Relaxed structures: Im-3m Na(100) on I-43d Cu15Si4(100)

5 cells of Na(100) on 1 of Cu15Si4(100), with [012] along [001]; the film is strained by +2.5% and +2.5% in the plane and −2.8% along its normal. The learned potential PET-MAD placed the film on the substrate, for up to three pairs of terminations. DFT then relaxed up to 6 Å on each side of the interface, with the rest of the substrate held and the rest of the film rigid, and the same atoms of each slab alone.

The interface (Cu75Na30Si20), relaxed in r2SCAN+rVV10:
125
Lattice="9.5915 0 0 0 9.5915 0 0 0 35.84" pbc="T T F"
Si 2.88 1.862 6.65
Cu 1.45 3.809 6.703
Cu 3.342 5.773 6.706
Si 1.917 7.727 6.657
Cu 1.123 0.365 7.007
Cu 3.674 9.225 7.007
Cu 8.742 2.052 7.369
Cu 5.644 7.538 7.372
Cu 7.195 9.588 7.359
Cu 5.163 1.646 7.506
Cu 9.226 7.943 7.508
Cu 6.845 3.504 7.74
Cu 7.543 6.084 7.738
Cu 3.465 3.65 8.021
Cu 1.325 5.934 8.016
Si 9.147 4.331 8.08
Si 5.239 5.258 8.08
Cu 1.258 2.338 8.618
Cu 3.535 7.247 8.616
Si 9.138 0.379 8.947
Si 5.248 9.213 8.947
Cu 3.267 1.063 9.004
Cu 1.529 8.529 9.005
Cu 6.863 1.411 9.307
Cu 7.524 8.176 9.306
Cu 5.193 3.275 9.664
Cu 9.194 6.316 9.663
Cu 7.193 4.795 9.765
Cu 8.816 2.789 9.922
Cu 5.57 6.802 9.921
Cu 1.116 4.441 10.043
Cu 3.68 5.151 10.044
Si 2.826 2.835 10.513
Si 1.969 6.758 10.512
Cu 1.275 0.815 10.6
Cu 3.52 8.774 10.598
Cu 4.852 1.21 10.932
Cu 9.534 8.38 10.932
Cu 8.242 0.831 11.277
Cu 6.146 8.761 11.276
Si 6.783 2.821 11.374
Si 7.604 6.772 11.372
Cu 8.514 4.423 11.756
Cu 5.873 5.169 11.756
Cu 0.839 2.771 11.994
Cu 3.957 6.821 11.994
Cu 2.398 4.796 12.116
Cu 4.423 3.237 12.237
Cu 0.373 6.355 12.237
Cu 2.771 1.321 12.476
Cu 2.025 8.271 12.476
Si 0.418 0.397 12.895
Si 4.374 9.163 12.895
Cu 6.392 1.063 12.964
Cu 8.022 8.517 12.969
Cu 5.978 7.208 13.319
Cu 8.433 2.385 13.361
Cu 6.418 3.725 13.642
Si 0.391 4.374 13.682
Si 4.374 5.224 13.722
Cu 8.066 5.935 13.713
Cu 2.814 3.446 14.127
Cu 1.974 6.085 14.215
Cu 4.416 1.546 14.349
Cu 0.38 7.989 14.395
Cu 2.39 9.555 14.528
Cu 0.914 1.967 14.588
Cu 3.897 7.547 14.612
Cu 8.542 0.356 14.891
Cu 5.825 9.234 14.881
Si 6.802 1.98 15.286
Cu 8.229 4.067 15.343
Cu 6.125 5.658 15.308
Si 7.577 7.646 15.309
Cu 4.925 3.584 15.595
Cu 1.237 4.002 15.837
Cu 0.009 6.077 15.925
Cu 3.534 5.557 16.018
Si 2.876 1.975 16.162
Si 1.899 7.574 16.349
Cu 3.713 9.18 16.551
Cu 1.153 0.42 16.651
Cu 8.836 2.069 16.659
Cu 5.6 7.615 16.719
Cu 7.122 0.109 16.915
Cu 5.132 1.511 16.941
Cu 9.13 8.305 16.885
Cu 6.789 3.534 17.312
Cu 7.564 6.054 17.284
Cu 3.705 3.599 17.717
Si 9.139 4.291 17.699
Si 5.292 5.392 17.694
Cu 1.776 5.311 17.782
Cu 1.362 2.737 17.853
Cu 3.543 7.054 17.989
Na 2.858 0.552 19.034
Na 8.791 0.998 19.132
Na 0.494 7.242 19.29
Na 6.19 8.249 19.286
Na 5.659 2.189 19.794
Na 7.32 5.159 20.147
Na 3.645 5.043 20.167
Na 0.904 3.649 20.5
Na 3.538 7.949 21.518
Na 0.515 0.104 21.989
Na 3.375 1.734 22.776
Na 6.764 8.693 22.961
Na 8.181 2.921 23.099
Na 0.68 6.361 23.051
Na 4.937 4.981 23.32
Na 9.526 0.08 25.215
Na 5.689 1.998 25.215
Na 1.853 3.916 25.215
Na 7.607 5.835 25.215
Na 3.771 7.753 25.215
Na 2.8 1.054 27.237
Na 8.555 2.972 27.237
Na 4.718 4.89 27.237
Na 0.882 6.809 27.237
Na 6.636 8.727 27.237
Na 9.514 0.09 29.267
Na 5.677 2.009 29.267
Na 1.841 3.927 29.267
Na 7.596 5.845 29.267
Na 3.759 7.764 29.267

The strained slab of Im-3m Na(100) alone (Na30), relaxed in r2SCAN+rVV10:
30
Lattice="9.5915 0 0 0 9.5915 0 0 0 24" pbc="T T F"
Na 2.815 1.06 6.933
Na 8.568 2.976 6.932
Na 4.733 4.897 6.93
Na 0.894 6.814 6.945
Na 6.653 8.736 6.942
Na 9.531 0.097 8.991
Na 5.683 2.019 8.997
Na 1.851 3.944 8.998
Na 7.608 5.854 9.002
Na 3.767 7.773 9.001
Na 2.808 1.056 10.99
Na 8.566 2.967 10.991
Na 4.728 4.891 10.993
Na 0.891 6.809 10.999
Na 6.648 8.731 10.989
Na 9.528 0.094 13.018
Na 5.691 2.012 13.018
Na 1.855 3.931 13.018
Na 7.61 5.849 13.018
Na 3.773 7.767 13.018
Na 2.802 1.068 15.04
Na 8.557 2.986 15.04
Na 4.72 4.905 15.04
Na 0.884 6.823 15.04
Na 6.638 8.741 15.04
Na 9.516 0.105 17.07
Na 5.679 2.023 17.07
Na 1.843 3.942 17.07
Na 7.598 5.86 17.07
Na 3.761 7.778 17.07

The interface (Cu75Na30Si20), relaxed in r2SCAN+rVV10:
125
Lattice="9.5915 0 0 0 9.5915 0 0 0 35.84" pbc="T T F"
Cu 0.243 6 6.543
Si 2.892 1.901 6.695
Cu 1.523 3.869 6.686
Cu 3.424 5.871 6.697
Si 1.838 7.703 6.747
Cu 3.636 9.232 7.019
Cu 1.166 0.41 7.145
Cu 7.119 0.099 7.416
Cu 8.754 2.044 7.428
Cu 5.711 7.58 7.413
Cu 9.094 8.127 7.438
Cu 5.13 1.662 7.582
Cu 7.585 6.077 7.663
Cu 6.842 3.484 7.831
Cu 3.552 3.698 8.022
Si 9.187 4.338 8.099
Si 5.287 5.309 8.126
Cu 1.745 5.753 8.397
Cu 3.595 7.338 8.643
Cu 1.278 2.455 8.663
Si 9.121 0.395 9.025
Cu 3.218 1.062 9.046
Si 5.215 9.226 9.004
Cu 1.465 8.458 9.052
Cu 7.511 8.195 9.343
Cu 6.818 1.409 9.415
Cu 9.257 6.401 9.589
Cu 5.21 3.33 9.751
Cu 7.248 4.886 9.789
Cu 8.772 2.782 9.944
Cu 5.576 6.818 9.991
Cu 3.671 5.175 10.081
Cu 0.987 4.431 10.226
Cu 1.275 0.829 10.627
Si 2.822 2.86 10.562
Si 1.987 6.773 10.616
Cu 3.496 8.788 10.659
Cu 4.82 1.223 10.978
Cu 9.526 8.386 10.998
Cu 8.251 0.844 11.344
Cu 6.15 8.78 11.331
Si 6.785 2.833 11.438
Si 7.633 6.776 11.401
Cu 8.514 4.423 11.813
Cu 5.873 5.169 11.813
Cu 0.839 2.771 12.052
Cu 3.957 6.821 12.052
Cu 2.398 4.796 12.174
Cu 4.423 3.237 12.295
Cu 0.373 6.355 12.295
Cu 2.783 1.311 12.491
Cu 2.028 8.281 12.56
Si 0.426 0.458 12.979
Cu 6.347 1.062 12.997
Cu 8.009 8.54 13.027
Si 4.377 9.191 12.95
Cu 8.397 2.342 13.356
Cu 5.95 7.225 13.389
Si 0.435 4.385 13.744
Cu 7.945 5.864 13.679
Cu 6.33 3.681 13.778
Si 4.342 5.228 13.813
Cu 2.74 3.384 14.127
Cu 2.023 6.103 14.253
Cu 4.44 1.613 14.427
Cu 0.383 8.028 14.405
Cu 2.352 0.098 14.567
Cu 3.876 7.628 14.637
Cu 0.778 2.078 14.823
Cu 8.564 0.323 15.012
Cu 5.837 9.244 14.961
Si 6.816 1.928 15.318
Cu 8.384 3.833 15.315
Si 7.568 7.627 15.342
Cu 6.129 5.603 15.37
Cu 9.403 5.992 15.626
Cu 4.635 3.693 15.785
Cu 1.445 4.186 15.997
Si 1.891 7.672 16.232
Si 2.888 2.025 16.289
Cu 3.479 5.91 16.291
Cu 3.696 9.259 16.591
Cu 1.118 0.358 16.679
Cu 5.497 7.546 16.768
Cu 5.222 1.495 16.939
Cu 8.64 1.898 16.934
Cu 9.218 8.038 17.033
Cu 7.156 9.492 17.026
Cu 6.747 3.662 17.06
Cu 7.556 6.094 17.361
Si 9.052 4.218 17.653
Cu 1.095 5.906 17.683
Cu 1.18 2.593 17.797
Cu 3.217 4.027 17.849
Si 5.252 5.327 17.775
Na 3.176 7.228 18.925
Na 3.483 1.301 19.22
Na 0.015 0.185 19.34
Na 7.168 2.447 19.438
Na 6.185 8.282 19.388
Na 8.805 6.387 20.062
Na 1.183 3.759 20.329
Na 4.67 4.641 20.669
Na 2.645 8.652 21.884
Na 5.819 0.905 22.02
Na 9.112 0.048 23.117
Na 7.576 3.889 23.107
Na 5.682 7.261 23.139
Na 3.076 2.318 23.219
Na 1.489 5.781 23.311
Na 6.359 1.001 25.332
Na 0.605 2.92 25.332
Na 4.441 4.838 25.332
Na 8.278 6.756 25.332
Na 2.523 8.675 25.332
Na 9.225 0.027 27.354
Na 3.47 1.946 27.354
Na 7.306 3.864 27.354
Na 1.552 5.782 27.354
Na 5.388 7.7 27.354
Na 6.348 0.991 29.384
Na 0.593 2.909 29.384
Na 4.429 4.827 29.384
Na 8.266 6.745 29.384
Na 2.511 8.664 29.384

The interface (Cu75Na30Si20), relaxed in r2SCAN+rVV10:
125
Lattice="9.5915 0 0 0 9.5915 0 0 0 35.84" pbc="T T F"
Cu 4.555 3.641 6.684
Cu 0.238 5.947 6.68
Si 2.956 1.911 6.894
Cu 1.481 3.809 6.851
Cu 3.313 5.778 6.854
Si 1.839 7.678 6.896
Cu 1.18 0.392 7.242
Cu 3.618 9.197 7.241
Cu 8.676 2.021 7.585
Cu 5.705 7.568 7.583
Cu 7.196 9.584 7.591
Cu 5.235 1.523 7.663
Cu 9.157 8.063 7.669
Cu 6.793 3.502 7.883
Cu 7.592 6.091 7.89
Si 9.169 4.313 8.271
Si 5.216 5.278 8.272
Cu 3.137 3.725 8.605
Cu 1.651 5.866 8.604
Cu 1.181 2.31 8.821
Cu 3.613 7.274 8.822
Si 9.158 0.394 9.194
Cu 3.273 1.1 9.215
Cu 1.526 8.492 9.216
Si 5.229 9.197 9.194
Cu 6.831 1.378 9.569
Cu 7.559 8.21 9.573
Cu 5.182 3.272 9.861
Cu 7.19 4.792 9.949
Cu 9.201 6.31 9.867
Cu 8.745 2.787 10.125
Cu 5.643 6.805 10.124
Cu 1.034 4.371 10.353
Cu 3.764 5.217 10.355
Cu 1.294 0.806 10.83
Si 2.809 2.819 10.806
Si 1.986 6.772 10.805
Cu 3.503 8.783 10.829
Cu 4.836 1.218 11.171
Cu 9.552 8.371 11.17
Cu 8.253 0.83 11.518
Cu 6.135 8.762 11.518
Si 6.767 2.826 11.604
Si 7.619 6.767 11.605
Cu 8.514 4.423 12.001
Cu 5.873 5.169 12.001
Cu 0.839 2.771 12.24
Cu 3.957 6.821 12.24
Cu 2.398 4.796 12.361
Cu 4.423 3.237 12.483
Cu 0.373 6.355 12.483
Cu 2.771 1.329 12.73
Cu 2.031 8.284 12.714
Si 0.417 0.426 13.136
Si 4.378 9.188 13.136
Cu 6.348 1.074 13.196
Cu 8.019 8.537 13.192
Cu 8.404 2.36 13.55
Cu 5.969 7.235 13.556
Cu 6.361 3.692 13.919
Cu 7.984 5.878 13.885
Si 0.432 4.361 13.979
Si 4.366 5.228 13.989
Cu 2.752 3.506 14.448
Cu 2.05 6.09 14.431
Cu 4.407 1.609 14.627
Cu 0.395 7.992 14.563
Cu 2.386 0.013 14.739
Cu 3.92 7.608 14.832
Cu 0.864 2.007 14.856
Cu 8.562 0.337 15.166
Cu 5.838 9.27 15.168
Si 6.813 1.958 15.522
Cu 8.27 3.919 15.534
Cu 6.13 5.633 15.537
Si 7.554 7.636 15.482
Cu 9.532 5.938 15.829
Cu 4.811 3.654 15.943
Cu 1.238 3.781 16.438
Cu 3.545 5.852 16.431
Si 1.935 7.635 16.437
Si 2.881 2.008 16.495
Cu 1.146 0.373 16.829
Cu 3.695 9.253 16.775
Cu 8.825 1.99 17.021
Cu 5.546 7.585 16.985
Cu 9.224 8.093 17.02
Cu 5.208 1.51 17.156
Cu 7.211 9.589 17.207
Cu 7.607 6.122 17.438
Cu 6.811 3.533 17.473
Cu 1.292 5.79 17.837
Cu 3.319 3.95 17.895
Si 9.047 4.291 17.916
Si 5.347 5.306 17.917
Na 3.446 7.051 19.143
Na 1.235 2.351 19.17
Na 3.896 0.739 19.463
Na 0.357 8.58 19.513
Na 6.503 8.146 19.634
Na 7.559 1.782 19.693
Na 7.472 5.256 20.209
Na 4.61 3.707 20.497
Na 1.167 5.19 20.813
Na 2.507 8.611 22.092
Na 5.819 0.465 22.923
Na 8.918 7.852 22.867
Na 2.031 2.321 22.985
Na 4.464 6.014 23.045
Na 7.848 3.873 23.239
Na 8.788 1.222 25.189
Na 4.951 3.14 25.189
Na 1.115 5.059 25.189
Na 6.87 6.977 25.189
Na 3.033 8.895 25.189
Na 5.899 0.278 27.211
Na 2.062 2.196 27.211
Na 7.817 4.114 27.211
Na 3.98 6.033 27.211
Na 0.144 7.951 27.211
Na 8.776 1.233 29.241
Na 4.94 3.151 29.241
Na 1.103 5.069 29.241
Na 6.858 6.988 29.241
Na 3.021 8.906 29.241
